Relaxed structures: Ibam SiSe2(010) on C2/m Ga2O3(100)

1 cell of SiSe2(010) on 2 of Ga2O3(100), with [001] along [001]; the film is strained by +1.2% and −0.8% in the plane and +0.2% along its normal. The learned potential PET-MAD placed the film on the substrate, for up to three pairs of terminations. DFT then relaxed up to 6 Å on each side of the interface, with the rest of the substrate held and the rest of the film rigid, and the same atoms of each slab alone.

The interface (32 Ga, 48 O, 16 Se and 8 Si atoms), relaxed in r2SCAN+rVV10:
104
Lattice="0 5.807 0 -6.0793 0 0 0 0 56" pbc="T T F"
O -4.562 1.219 7.217
O -1.522 1.219 7.217
O -4.56 4.522 7.235
O -1.52 4.522 7.235
Ga -3.042 5.777 7.494
Ga -0.002 5.777 7.494
Ga -4.56 2.866 8.095
Ga -1.52 2.866 8.095
O -3.04 2.854 9.156
O 0 2.854 9.156
O -3.04 5.8 9.385
O 0 5.8 9.385
Ga -4.559 5.769 10.399
Ga -1.52 5.769 10.399
Ga -3.042 2.958 11.105
Ga -0.002 2.958 11.105
O -4.561 4.153 11.24
O -1.522 4.153 11.24
O -4.561 1.573 11.31
O -1.521 1.573 11.31
O -3.04 2.749 13.129
O 0 2.749 13.129
O -3.04 0.141 13.217
O 0 0.141 13.217
Ga -4.559 1.353 13.297
Ga -1.52 1.353 13.297
Ga -3.04 4.341 14.104
Ga 0 4.341 14.104
O -4.559 4.299 15.143
O -1.52 4.299 15.143
O -4.559 1.485 15.227
O -1.52 1.485 15.227
Ga -3.04 1.442 16.266
Ga 0 1.442 16.266
Ga -4.559 4.431 17.073
Ga -1.52 4.431 17.073
O -3.04 3.035 17.241
O 0 3.035 17.241
O -3.04 5.643 17.153
O 0 5.643 17.153
O -4.559 4.206 19.07
O -1.52 4.206 19.07
O -4.559 1.599 19.158
O -1.52 1.599 19.158
Ga -3.04 2.811 19.238
Ga 0 2.811 19.238
Ga -4.559 5.799 20.046
Ga -1.52 5.799 20.046
O -3.04 5.756 21.084
O 0 5.756 21.084
O -3.04 2.943 21.168
O 0 2.943 21.168
Ga -4.559 2.9 22.207
Ga -1.52 2.9 22.207
Ga -3.04 0.081 23.015
Ga 0 0.081 23.015
O -4.559 1.293 23.095
O -1.52 1.293 23.095
O -4.559 4.492 23.183
O -1.52 4.492 23.183
O -3.036 5.667 25.005
O -0.002 5.666 25.003
O -3.036 3.083 25.079
O -0.003 3.084 25.074
Ga -4.559 4.278 25.194
Ga -1.519 4.283 25.197
Ga -3.029 1.469 25.929
Ga -0.009 1.47 25.92
O -4.562 1.437 26.922
O -1.515 1.439 26.958
O -4.561 4.384 27.136
O -1.516 4.384 27.145
Ga -6.075 4.372 28.2
Ga -3.042 4.372 28.194
Ga -4.56 1.461 28.804
Ga -1.522 1.462 28.87
O -3.05 2.719 29.049
O -6.066 0.202 29.093
O -3.049 0.208 29.068
O -6.066 2.725 29.074
Se -1.272 1.467 31.88
Se -3.853 4.369 31.851
Si -2.583 0.003 33.06
Si -2.584 2.929 33.061
Se -3.861 1.465 34.255
Se -1.288 4.369 34.263
Se -0.815 1.457 36.642
Se -4.341 4.382 36.64
Si -5.618 2.92 37.837
Si -5.617 0.014 37.86
Se -4.345 1.48 39.059
Se -0.813 4.361 39.059
Se -1.301 1.478 41.471
Se -3.854 4.36 41.472
Si -2.578 0.016 42.668
Si -2.578 2.918 42.691
Se -3.852 1.457 43.889
Se -1.305 4.383 43.89
Se -0.811 1.461 46.316
Se -4.343 4.363 46.318
Si -5.616 0.008 47.525
Si -5.62 2.914 47.526
Se -4.363 1.462 48.748
Se -0.797 4.367 48.746

The strained slab of Ibam SiSe2(010) alone (16 Se and 8 Si atoms), relaxed in r2SCAN+rVV10:
24
Lattice="0 5.807 0 -6.0793 0 0 0 0 30.24" pbc="T T F"
Se -1.328 1.466 6.635
Se -3.839 4.369 6.637
Si -2.581 0.012 7.858
Si -2.583 2.917 7.858
Se -3.853 1.464 9.068
Se -1.306 4.368 9.065
Se -0.818 1.46 11.499
Se -4.344 4.385 11.497
Si -5.62 0.018 12.717
Si -5.621 2.923 12.694
Se -4.348 1.483 13.916
Se -0.815 4.364 13.916
Se -1.304 1.482 16.328
Se -3.857 4.364 16.329
Si -2.581 0.02 17.525
Si -2.581 2.921 17.548
Se -3.855 1.461 18.746
Se -1.308 4.387 18.747
Se -0.814 1.465 21.173
Se -4.346 4.367 21.175
Si -5.619 0.012 22.382
Si -5.622 2.917 22.383
Se -4.366 1.466 23.605
Se -0.8 4.37 23.603
